Relaxed structures: GaAs0.3125P0.6875/In0.125Al0.0625Ga0.8125As on GaAs(001)

Each layer is strained to the substrate's lattice, and an alloy is one quasirandom cell.

A superlattice of the two layers (Al2As33Ga43In3P15), relaxed in r2SCAN:
96
Lattice="7.9917 0 0 0 7.9917 0 0 0 33.3726" pbc="T T T"
Ga 4.036 0.007 0.604
Ga 7.951 0.018 0.617
Ga 0 3.98 0.671
Ga 3.997 3.993 0.694
As 2.006 0.015 1.977
P 5.986 0.012 1.954
P 2 3.983 1.998
P 5.993 3.988 1.991
Ga 5.952 1.989 3.307
Ga 1.999 5.953 3.317
Ga 5.993 6.007 3.265
Ga 2.045 2.041 3.365
P 4.015 1.998 4.698
As 7.977 1.996 4.694
As 4.013 5.999 4.694
As 7.975 5.999 4.693
Ga 4.051 3.954 6.046
Ga 4.001 0.046 6.075
Ga 7.989 0.004 6.103
Ga 7.936 3.995 6.081
P 2.002 0.009 7.404
P 5.992 0.009 7.407
As 2.004 3.991 7.41
P 5.987 3.989 7.417
Ga 5.997 1.998 8.73
Ga 5.989 5.996 8.715
Ga 1.996 1.951 8.768
Ga 2.002 6.045 8.758
P 4.01 1.987 10.045
P 4.011 6.006 10.042
P 7.978 1.992 10.061
P 7.977 6.001 10.057
Ga 4 3.997 11.332
Ga 4.05 -0.001 11.359
Ga 7.937 0.006 11.375
Ga 7.989 3.99 11.376
As 2.007 0.004 12.714
P 5.983 0.005 12.732
P 2.028 3.989 12.664
P 5.965 3.991 12.669
Ga 5.933 2.024 14.03
Ga 2.021 5.927 14.028
Ga 5.971 5.968 13.999
Ga 2.062 2.062 14.057
P 4.001 2.013 15.444
As 7.989 2.1 15.359
As 7.985 5.892 15.369
As 4.003 5.981 15.46
Ga 3.994 0.052 16.816
Ga 4.003 3.945 16.841
In 0.01 0.006 16.852
Ga 7.984 3.989 16.869
As 5.896 0.02 18.333
As 2.005 3.98 18.275
As 5.986 3.973 18.279
As 2.103 0.013 18.353
Al 2.01 2.012 19.737
Ga 5.976 2.007 19.743
Ga 2.024 5.976 19.707
Ga 5.966 5.982 19.674
As 7.989 1.994 21.14
As 4.017 5.98 21.122
As 7.968 5.994 21.078
As 3.992 2.007 21.165
Ga 4.013 4.011 22.542
Ga 7.963 4.017 22.532
Ga 4.013 7.971 22.545
Ga 7.967 7.967 22.536
As 2.002 4.083 23.888
As 1.994 7.897 23.91
As 5.977 3.997 23.981
As 5.991 7.989 24.001
In 2.017 2.006 25.412
Ga 5.974 2.011 25.419
Ga 2.016 5.977 25.398
Ga 5.978 5.98 25.411
As 0.004 5.91 26.778
As 7.898 2.087 26.877
As 3.996 5.994 26.864
As 4.086 1.988 26.963
Ga 4.009 4.017 28.323
Ga 7.977 4.026 28.317
Ga 4.021 7.961 28.344
In 7.979 7.966 28.339
As 1.995 4 29.731
As 5.995 4.026 29.751
As 2.095 7.988 29.832
As 5.908 7.969 29.871
Al 2.016 2.021 31.184
Ga 5.977 2.037 31.183
Ga 2.012 5.97 31.201
Ga 5.982 5.96 31.235
As 3.998 2.036 32.61
As 7.989 2.015 32.576
As 0.005 5.98 32.618
As 3.993 5.96 32.633
